Relaxed structures: Fm-3m Rh2P(100) on Pm-3m RbCaF3(100)

5 cells of Rh2P(100) on 4 of RbCaF3(100), with [031] along [010]; the film is strained by +2.1% and +2.1% in the plane and −0.6% along its normal. The learned potential PET-MAD placed the film on the substrate, for up to three pairs of terminations. DFT then relaxed up to 6 Å on each side of the interface, with the rest of the substrate held and the rest of the film rigid, and the same atoms of each slab alone.

The interface (20 Ca, 60 F, 25 P, 20 Rb and 50 Rh atoms), relaxed in r2SCAN+rVV10:
175
Lattice="8.8753 0 0 0 8.8753 0 0 0 48" pbc="T T F"
F 2.217 2.223 6.845
F 6.655 2.223 6.845
F 2.217 6.66 6.845
F 6.655 6.66 6.845
Rb 4.436 4.436 7.064
Rb 8.874 4.436 7.064
Rb 4.436 8.874 7.064
Rb 8.874 8.874 7.064
Ca 2.214 2.217 9.048
Ca 6.651 2.217 9.048
Ca 2.214 6.655 9.048
Ca 6.651 6.655 9.048
F 2.213 0 9.085
F 6.651 0 9.085
F 4.434 2.214 9.081
F 8.871 2.214 9.081
F 2.213 4.437 9.085
F 6.651 4.437 9.085
F 4.434 6.652 9.081
F 8.871 6.652 9.081
F 2.22 2.222 11.28
F 6.657 2.222 11.28
Rb 4.432 4.434 11.311
Rb 8.869 4.434 11.311
F 2.22 6.659 11.28
F 6.657 6.659 11.28
Rb 4.432 8.871 11.311
Rb 8.869 8.871 11.311
F 2.219 0 13.495
F 6.657 0 13.495
F 0 2.219 13.495
Ca 2.219 2.219 13.495
F 4.438 2.219 13.495
Ca 6.657 2.219 13.495
F 2.219 4.438 13.495
F 6.657 4.438 13.495
F 0 6.657 13.495
Ca 2.219 6.657 13.495
F 4.438 6.657 13.495
Ca 6.657 6.657 13.495
Rb 0 0 15.714
Rb 4.438 0 15.714
F 2.219 2.219 15.714
F 6.657 2.219 15.714
Rb 0 4.438 15.714
Rb 4.438 4.438 15.714
F 2.219 6.657 15.714
F 6.657 6.657 15.714
F 2.219 0 17.933
F 6.657 0 17.933
F 0 2.219 17.933
Ca 2.219 2.219 17.933
F 4.438 2.219 17.933
Ca 6.657 2.219 17.933
F 2.219 4.438 17.933
F 6.657 4.438 17.933
F 0 6.657 17.933
Ca 2.219 6.657 17.933
F 4.438 6.657 17.933
Ca 6.657 6.657 17.933
Rb 0 0 20.152
Rb 4.438 0 20.152
F 2.219 2.219 20.152
F 6.657 2.219 20.152
Rb 0 4.438 20.152
Rb 4.438 4.438 20.152
F 2.219 6.657 20.152
F 6.657 6.657 20.152
F 2.219 0 22.371
F 6.657 0 22.371
F 0 2.219 22.371
Ca 2.219 2.219 22.371
F 4.438 2.219 22.371
Ca 6.657 2.219 22.371
F 2.219 4.438 22.371
F 6.657 4.438 22.371
F 0 6.657 22.371
Ca 2.219 6.657 22.371
F 4.438 6.657 22.371
Ca 6.657 6.657 22.371
Rb 4.424 4.445 24.544
Rb 0.01 4.45 24.544
Rb 0.008 8.871 24.544
Rb 4.43 8.865 24.544
F 2.217 2.221 24.587
F 6.655 2.219 24.578
F 2.218 6.657 24.612
F 6.654 6.659 24.587
F 7.153 0.017 26.763
F 4.449 1.722 26.761
Ca 2.216 2.221 26.778
Ca 6.654 2.222 26.767
F 8.858 2.723 26.763
F 2.735 4.449 26.787
F 6.152 4.426 26.762
F 0.006 6.139 26.787
Ca 6.654 6.659 26.778
F 4.426 7.181 26.788
F 1.695 8.869 26.787
Ca 2.216 6.659 26.86
Rh 7.411 0.365 29.141
Rh 4.793 1.463 29.14
Rh 8.509 2.984 29.141
Rh 5.891 4.082 29.14
Rh 3.125 4.784 29.136
Rh 0.337 5.75 29.136
Rh 4.091 7.573 29.136
Rh 1.302 8.537 29.136
Rh 2.213 2.223 29.419
Rh 6.651 6.661 29.419
P 6.651 2.224 30.366
P 3.156 0.35 30.451
P 1.271 4.098 30.452
P 4.777 5.719 30.451
P 8.525 7.604 30.451
Rh 7.566 0.457 31.8
Rh 4.883 1.309 31.8
Rh 8.418 3.139 31.8
Rh 5.736 3.992 31.8
Rh 3.056 4.872 31.82
Rh 0.423 5.819 31.82
Rh 4.003 7.505 31.82
Rh 1.37 8.452 31.82
Rh 2.213 2.225 31.924
Rh 6.65 6.662 31.924
P 0.424 1.345 33.189
P 4.001 3.104 33.189
P 7.53 4.874 33.189
P 2.213 6.662 33.199
P 5.771 8.451 33.189
Rh 7.538 0.45 34.537
Rh 4.875 1.337 34.537
Rh 2.213 2.225 34.537
Rh 8.426 3.112 34.537
Rh 5.763 4 34.537
Rh 3.1 4.887 34.537
Rh 0.438 5.775 34.537
Rh 6.65 6.662 34.537
Rh 3.988 7.55 34.537
Rh 1.325 8.438 34.537
P 3.1 0.45 35.903
P 6.65 2.225 35.903
P 1.325 4 35.903
P 4.875 5.775 35.903
P 8.426 7.55 35.903
Rh 7.537 0.449 37.256
Rh 4.875 1.336 37.257
Rh 2.212 2.224 37.256
Rh 8.425 3.111 37.257
Rh 5.762 3.999 37.256
Rh 3.1 4.886 37.257
Rh 0.437 5.774 37.256
Rh 6.65 6.661 37.257
Rh 3.987 7.549 37.256
Rh 1.325 8.436 37.257
P 0.439 1.338 38.59
P 3.989 3.113 38.59
P 7.539 4.888 38.59
P 2.214 6.663 38.59
P 5.764 8.438 38.59
Rh 7.542 0.452 39.982
Rh 4.879 1.339 39.982
Rh 2.216 2.227 39.982
Rh 8.429 3.114 39.982
Rh 5.766 4.002 39.982
Rh 3.104 4.889 39.982
Rh 0.441 5.777 39.982
Rh 6.654 6.665 39.982
Rh 3.991 7.552 39.982
Rh 1.329 8.44 39.982
P 3.104 0.451 41.135
P 6.654 2.226 41.135
P 1.329 4.001 41.135
P 4.879 5.776 41.135
P 8.429 7.551 41.135

The strained slab of Fm-3m Rh2P(100) alone (25 P and 50 Rh atoms), relaxed in r2SCAN+rVV10:
75
Lattice="8.8753 0 0 0 8.8753 0 0 0 25.6" pbc="T T F"
Rh 7.535 0.453 6.829
Rh 4.872 1.341 6.829
Rh 2.21 2.228 6.829
Rh 8.423 3.116 6.829
Rh 5.76 4.003 6.829
Rh 3.097 4.891 6.829
Rh 0.435 5.778 6.829
Rh 6.647 6.666 6.829
Rh 3.985 7.553 6.829
Rh 1.322 8.441 6.829
P 3.097 0.452 8.068
P 6.647 2.227 8.068
P 1.322 4.003 8.068
P 4.872 5.778 8.068
P 8.422 7.553 8.068
Rh 7.533 0.451 9.464
Rh 4.871 1.339 9.464
Rh 2.208 2.226 9.464
Rh 8.421 3.114 9.464
Rh 5.758 4.001 9.464
Rh 3.096 4.889 9.464
Rh 0.433 5.776 9.464
Rh 6.646 6.664 9.464
Rh 3.983 7.551 9.464
Rh 1.321 8.439 9.464
P 0.433 1.339 10.814
P 3.983 3.114 10.814
P 7.534 4.889 10.814
P 2.208 6.664 10.814
P 5.758 8.439 10.814
Rh 7.533 0.451 12.162
Rh 4.871 1.338 12.162
Rh 2.208 2.226 12.162
Rh 8.421 3.113 12.162
Rh 5.758 4.001 12.162
Rh 3.096 4.888 12.162
Rh 0.433 5.776 12.162
Rh 6.646 6.663 12.162
Rh 3.983 7.551 12.162
Rh 1.321 8.438 12.162
P 3.096 0.451 13.528
P 6.646 2.226 13.528
P 1.321 4.001 13.528
P 4.871 5.776 13.528
P 8.421 7.551 13.528
Rh 7.533 0.45 14.881
Rh 4.87 1.337 14.881
Rh 2.207 2.225 14.881
Rh 8.42 3.112 14.881
Rh 5.757 4 14.881
Rh 3.095 4.887 14.881
Rh 0.432 5.775 14.881
Rh 6.645 6.662 14.881
Rh 3.982 7.55 14.881
Rh 1.32 8.437 14.881
P 0.434 1.339 16.215
P 3.984 3.114 16.215
P 7.534 4.889 16.215
P 2.209 6.664 16.215
P 5.759 8.439 16.215
Rh 7.537 0.453 17.607
Rh 4.875 1.34 17.607
Rh 2.212 2.228 17.607
Rh 8.425 3.115 17.607
Rh 5.762 4.003 17.607
Rh 3.1 4.89 17.607
Rh 0.437 5.778 17.607
Rh 6.65 6.665 17.607
Rh 3.987 7.553 17.607
Rh 1.325 8.441 17.607
P 3.099 0.452 18.76
P 6.649 2.227 18.76
P 1.324 4.002 18.76
P 4.874 5.777 18.76
P 8.425 7.553 18.76

The interface (20 Ca, 60 F, 25 P, 20 Rb and 50 Rh atoms), relaxed in r2SCAN+rVV10:
175
Lattice="8.8753 0 0 0 8.8753 0 0 0 48" pbc="T T F"
F 2.211 0 6.903
F 6.649 0 6.903
Ca 2.216 2.218 6.913
F 4.434 2.216 6.908
Ca 6.653 2.218 6.913
F 8.872 2.216 6.908
F 2.211 4.437 6.903
F 6.649 4.437 6.903
Ca 2.216 6.655 6.913
F 4.434 6.654 6.908
Ca 6.653 6.655 6.913
F 8.872 6.654 6.908
Rb 4.434 0 9.05
Rb 8.872 0 9.05
Rb 4.434 4.438 9.05
Rb 8.872 4.438 9.05
F 2.22 2.219 9.071
F 6.658 2.219 9.071
F 2.22 6.656 9.071
F 6.658 6.656 9.071
F 2.219 0 11.293
F 6.657 0 11.293
F 0 2.219 11.293
Ca 2.219 2.219 11.293
F 4.438 2.219 11.293
Ca 6.657 2.219 11.293
F 2.219 4.438 11.293
F 6.657 4.438 11.293
F 0 6.657 11.293
Ca 2.219 6.657 11.293
F 4.438 6.657 11.293
Ca 6.657 6.657 11.293
Rb 0 0 13.512
Rb 4.438 0 13.512
F 2.219 2.219 13.512
F 6.657 2.219 13.512
Rb 0 4.438 13.512
Rb 4.438 4.438 13.512
F 2.219 6.657 13.512
F 6.657 6.657 13.512
F 2.219 0 15.731
F 6.657 0 15.731
F 0 2.219 15.731
Ca 2.219 2.219 15.731
F 4.438 2.219 15.731
Ca 6.657 2.219 15.731
F 2.219 4.438 15.731
F 6.657 4.438 15.731
F 0 6.657 15.731
Ca 2.219 6.657 15.731
F 4.438 6.657 15.731
Ca 6.657 6.657 15.731
Rb 0 0 17.95
Rb 4.438 0 17.95
F 2.219 2.219 17.95
F 6.657 2.219 17.95
Rb 0 4.438 17.95
Rb 4.438 4.438 17.95
F 2.219 6.657 17.95
F 6.657 6.657 17.95
F 2.219 0 20.168
F 6.657 0 20.168
F 0 2.219 20.168
Ca 2.219 2.219 20.168
F 4.438 2.219 20.168
Ca 6.657 2.219 20.168
F 2.219 4.438 20.168
F 6.657 4.438 20.168
F 0 6.657 20.168
Ca 2.219 6.657 20.168
F 4.438 6.657 20.168
Ca 6.657 6.657 20.168
Rb 4.442 0.025 22.324
Rb 4.431 4.42 22.323
Rb 0.005 4.462 22.322
Rb 8.869 8.856 22.325
F 6.535 2.195 22.382
F 2.34 2.258 22.382
F 2.097 6.623 22.382
F 6.776 6.686 22.382
F 8.874 2.231 24.308
F 4.436 6.656 24.308
F 2.217 0.006 24.46
F 6.655 4.444 24.48
F 6.655 0.006 24.565
Ca 2.205 2.215 24.596
Ca 6.669 2.234 24.596
F 2.217 4.444 24.587
Ca 2.229 6.673 24.596
Ca 6.641 6.654 24.596
F 4.437 2.227 24.702
F 8.873 6.663 24.701
Rb 8.841 0.094 26.442
Rb 0.017 4.379 26.439
Rb 4.418 4.511 26.439
Rb 4.469 8.795 26.443
F 1.804 2.109 26.796
F 7.065 2.324 26.8
F 6.243 6.57 26.8
F 2.627 6.786 26.797
Rh 1.452 1.823 29.083
Rh 7.511 2.626 29.099
Rh 5.793 6.289 29.099
Rh 2.975 7.096 29.084
Rh 6.65 0.021 29.233
Rh 4.033 0.933 29.249
Rh 2.214 4.461 29.234
Rh 4.903 3.576 29.253
Rh 8.4 5.343 29.252
Rh 0.394 7.99 29.25
P 2.215 0.022 30.41
P 0.416 3.486 30.382
P 4.012 5.434 30.384
P 5.799 1.805 30.489
P 7.504 7.115 30.488
Rh 3.998 0.926 31.848
Rh 1.329 1.776 31.778
Rh 7.549 2.678 31.794
Rh 4.883 3.594 31.844
Rh 2.214 4.46 31.827
Rh 8.421 5.327 31.843
Rh 5.755 6.243 31.794
Rh 3.1 7.145 31.779
Rh 0.431 7.995 31.848
Rh 6.652 0.023 31.851
P 8.438 0.913 33.181
P 3.093 2.695 33.169
P 6.652 4.461 33.178
P 1.335 6.226 33.169
P 4.866 8.008 33.181
Rh 6.652 0.023 34.521
Rh 3.99 0.911 34.521
Rh 1.327 1.798 34.521
Rh 7.54 2.686 34.521
Rh 4.877 3.573 34.521
Rh 2.214 4.461 34.521
Rh 8.427 5.348 34.521
Rh 5.764 6.236 34.521
Rh 3.102 7.123 34.521
Rh 0.439 8.011 34.521
P 2.214 0.023 35.887
P 5.764 1.798 35.887
P 0.439 3.573 35.887
P 3.99 5.348 35.887
P 7.54 7.123 35.887
Rh 6.651 0.022 37.24
Rh 3.989 0.909 37.24
Rh 1.326 1.797 37.24
Rh 7.539 2.684 37.24
Rh 4.876 3.572 37.24
Rh 2.214 4.459 37.24
Rh 8.426 5.348 37.24
Rh 5.764 6.234 37.24
Rh 3.101 7.123 37.24
Rh 0.439 8.009 37.24
P 8.428 0.911 38.574
P 3.103 2.687 38.574
P 6.653 4.462 38.574
P 1.328 6.237 38.574
P 4.878 8.012 38.574
Rh 6.656 0.025 39.966
Rh 3.993 0.913 39.966
Rh 1.33 1.8 39.966
Rh 7.543 2.688 39.966
Rh 4.88 3.575 39.966
Rh 2.218 4.463 39.966
Rh 8.431 5.35 39.966
Rh 5.768 6.238 39.966
Rh 3.106 7.125 39.966
Rh 0.443 8.013 39.966
P 2.218 0.025 41.119
P 5.768 1.8 41.119
P 0.443 3.575 41.119
P 3.993 5.35 41.119
P 7.543 7.125 41.119

The interface (20 Ca, 60 F, 25 P, 20 Rb and 50 Rh atoms), relaxed in r2SCAN+rVV10:
175
Lattice="8.8753 0 0 0 8.8753 0 0 0 48" pbc="T T F"
F 2.217 2.223 6.594
F 6.655 2.223 6.594
F 2.217 6.66 6.594
F 6.655 6.66 6.594
Rb 4.436 4.436 6.813
Rb 8.874 4.436 6.813
Rb 4.436 8.874 6.813
Rb 8.874 8.874 6.813
F 2.213 0 8.834
F 6.651 0 8.834
Ca 2.214 2.217 8.797
F 4.434 2.214 8.83
Ca 6.651 2.217 8.797
F 8.871 2.214 8.83
F 2.213 4.437 8.834
F 6.651 4.437 8.834
Ca 2.214 6.655 8.797
F 4.434 6.652 8.83
Ca 6.651 6.655 8.797
F 8.871 6.652 8.83
F 2.22 2.222 11.029
F 6.657 2.222 11.029
F 2.22 6.659 11.029
F 6.657 6.659 11.029
Rb 4.432 4.434 11.06
Rb 8.869 4.434 11.06
Rb 4.432 8.871 11.06
Rb 8.869 8.871 11.06
F 2.219 0 13.245
F 6.657 0 13.245
F 0 2.219 13.245
Ca 2.219 2.219 13.245
F 4.438 2.219 13.245
Ca 6.657 2.219 13.245
F 2.219 4.438 13.245
F 6.657 4.438 13.245
F 0 6.657 13.245
Ca 2.219 6.657 13.245
F 4.438 6.657 13.245
Ca 6.657 6.657 13.245
Rb 0 0 15.463
Rb 4.438 0 15.463
F 2.219 2.219 15.463
F 6.657 2.219 15.463
Rb 0 4.438 15.463
Rb 4.438 4.438 15.463
F 2.219 6.657 15.463
F 6.657 6.657 15.463
F 2.219 0 17.682
F 6.657 0 17.682
F 0 2.219 17.682
Ca 2.219 2.219 17.682
F 4.438 2.219 17.682
Ca 6.657 2.219 17.682
F 2.219 4.438 17.682
F 6.657 4.438 17.682
F 0 6.657 17.682
Ca 2.219 6.657 17.682
F 4.438 6.657 17.682
Ca 6.657 6.657 17.682
Rb 0 0 19.901
Rb 4.438 0 19.901
F 2.219 2.219 19.901
F 6.657 2.219 19.901
Rb 0 4.438 19.901
Rb 4.438 4.438 19.901
F 2.219 6.657 19.901
F 6.657 6.657 19.901
F 2.219 0 22.12
F 6.657 0 22.12
F 0 2.219 22.12
Ca 2.219 2.219 22.12
F 4.438 2.219 22.12
Ca 6.657 2.219 22.12
F 2.219 4.438 22.12
F 6.657 4.438 22.12
F 0 6.657 22.12
Ca 2.219 6.657 22.12
F 4.438 6.657 22.12
Ca 6.657 6.657 22.12
F 6.686 6.62 24.334
F 2.178 6.679 24.327
Rb 4.434 0.001 24.369
F 2.264 2.227 24.359
F 6.62 2.231 24.362
Rb 4.437 4.442 24.367
Rb -0.001 4.451 24.368
Rb 0 8.865 24.369
F 4.43 6.659 26.402
F 6.655 8.866 26.446
F 2.213 0.027 26.477
F 0.004 2.222 26.503
Ca 2.212 2.246 26.529
Ca 6.676 2.202 26.532
F 6.666 4.418 26.524
F 2.213 4.454 26.461
Ca 6.651 6.634 26.494
Ca 2.204 6.682 26.482
F 8.866 6.661 26.504
F 4.444 2.229 26.627
P 1.007 0.644 29.396
P 4.567 2.433 29.397
P 8.131 4.211 29.39
P 2.805 5.972 29.436
P 6.338 7.766 29.424
Rh 5.452 0.666 30.536
Rh 2.789 1.542 30.52
Rh 0.131 2.431 30.528
Rh 6.348 3.317 30.519
Rh 3.688 4.195 30.542
Rh 1.015 5.087 30.541
Rh 7.234 5.979 30.532
Rh 1.905 7.756 30.539
Rh 8.121 8.648 30.54
Rh 4.573 6.871 30.552
P 7.229 1.546 31.95
P 1.909 3.312 31.952
P 5.459 5.086 31.955
P 0.129 6.869 31.955
P 3.681 8.652 31.956
Rh 5.458 0.654 33.282
Rh 2.792 1.542 33.276
Rh 0.131 2.431 33.276
Rh 6.345 3.318 33.275
Rh 3.679 4.207 33.284
Rh 1.016 5.092 33.281
Rh 7.231 5.981 33.278
Rh 4.569 6.868 33.285
Rh 1.907 7.754 33.28
Rh 8.121 8.644 33.282
P 1.018 0.655 34.644
P 4.569 2.43 34.644
P 8.119 4.205 34.644
P 2.793 5.98 34.644
P 6.344 7.755 34.644
Rh 5.456 0.655 36.01
Rh 2.793 1.543 36.01
Rh 0.131 2.43 36.01
Rh 6.344 3.318 36.01
Rh 3.681 4.205 36.01
Rh 1.018 5.093 36.01
Rh 7.231 5.98 36.01
Rh 4.569 6.868 36.01
Rh 1.906 7.755 36.01
Rh 8.119 8.643 36.01
P 7.232 1.544 37.373
P 1.907 3.319 37.373
P 5.457 5.094 37.373
P 0.131 6.869 37.373
P 3.682 8.644 37.373
Rh 5.457 0.655 38.714
Rh 2.794 1.543 38.713
Rh 0.131 2.43 38.714
Rh 6.344 3.318 38.713
Rh 3.682 4.205 38.714
Rh 1.019 5.093 38.713
Rh 7.232 5.98 38.714
Rh 4.569 6.868 38.713
Rh 1.907 7.755 38.714
Rh 8.119 8.643 38.713
P 1.023 0.659 40.132
P 4.573 2.434 40.132
P 8.123 4.209 40.132
P 2.798 5.984 40.132
P 6.348 7.759 40.132
Rh 5.462 0.657 41.332
Rh 2.801 1.546 41.331
Rh 0.137 2.432 41.332
Rh 6.351 3.321 41.331
Rh 3.687 4.207 41.332
Rh 1.026 5.096 41.331
Rh 7.237 5.982 41.332
Rh 4.576 6.871 41.331
Rh 1.912 7.757 41.332
Rh 8.126 8.646 41.331

The strained slab of Fm-3m Rh2P(100) alone (25 P and 50 Rh atoms), relaxed in r2SCAN+rVV10:
75
Lattice="8.8753 0 0 0 8.8753 0 0 0 25.6" pbc="T T F"
P 1.017 0.66 6.838
P 4.567 2.436 6.838
P 8.117 4.21 6.838
P 2.792 5.986 6.838
P 6.342 7.761 6.838
Rh 5.455 0.66 7.966
Rh 2.792 1.548 7.966
Rh 0.129 2.435 7.966
Rh 6.342 3.323 7.966
Rh 3.679 4.211 7.966
Rh 1.017 5.098 7.966
Rh 7.23 5.986 7.966
Rh 4.567 6.873 7.966
Rh 1.905 7.761 7.966
Rh 8.117 8.648 7.966
P 7.23 1.548 9.383
P 1.905 3.323 9.383
P 5.455 5.098 9.383
P 0.13 6.873 9.383
P 3.68 8.648 9.383
Rh 5.455 0.66 10.71
Rh 2.793 1.548 10.71
Rh 0.13 2.435 10.71
Rh 6.343 3.323 10.71
Rh 3.68 4.21 10.71
Rh 1.018 5.098 10.71
Rh 7.23 5.985 10.71
Rh 4.568 6.873 10.71
Rh 1.905 7.76 10.71
Rh 8.118 8.648 10.71
P 1.018 0.661 12.073
P 4.568 2.436 12.073
P 8.118 4.211 12.073
P 2.793 5.986 12.073
P 6.343 7.761 12.073
Rh 5.455 0.661 13.439
Rh 2.793 1.548 13.439
Rh 0.13 2.436 13.439
Rh 6.343 3.323 13.439
Rh 3.68 4.211 13.439
Rh 1.018 5.098 13.439
Rh 7.23 5.986 13.439
Rh 4.568 6.873 13.439
Rh 1.905 7.761 13.439
Rh 8.118 8.648 13.439
P 7.231 1.549 14.801
P 1.906 3.324 14.801
P 5.456 5.099 14.801
P 0.131 6.875 14.801
P 3.681 8.649 14.801
Rh 5.456 0.66 16.143
Rh 2.794 1.548 16.142
Rh 0.131 2.435 16.143
Rh 6.344 3.323 16.142
Rh 3.681 4.21 16.143
Rh 1.018 5.099 16.142
Rh 7.231 5.986 16.143
Rh 4.569 6.874 16.142
Rh 1.906 7.761 16.143
Rh 8.119 8.649 16.142
P 1.022 0.664 17.561
P 4.572 2.439 17.561
P 8.123 4.214 17.561
P 2.797 5.989 17.561
P 6.347 7.764 17.561
Rh 5.462 0.662 18.76
Rh 2.8 1.551 18.759
Rh 0.137 2.437 18.76
Rh 6.35 3.326 18.759
Rh 3.687 4.212 18.76
Rh 1.025 5.101 18.759
Rh 7.237 5.987 18.76
Rh 4.575 6.876 18.759
Rh 1.912 7.762 18.76
Rh 8.125 8.651 18.759
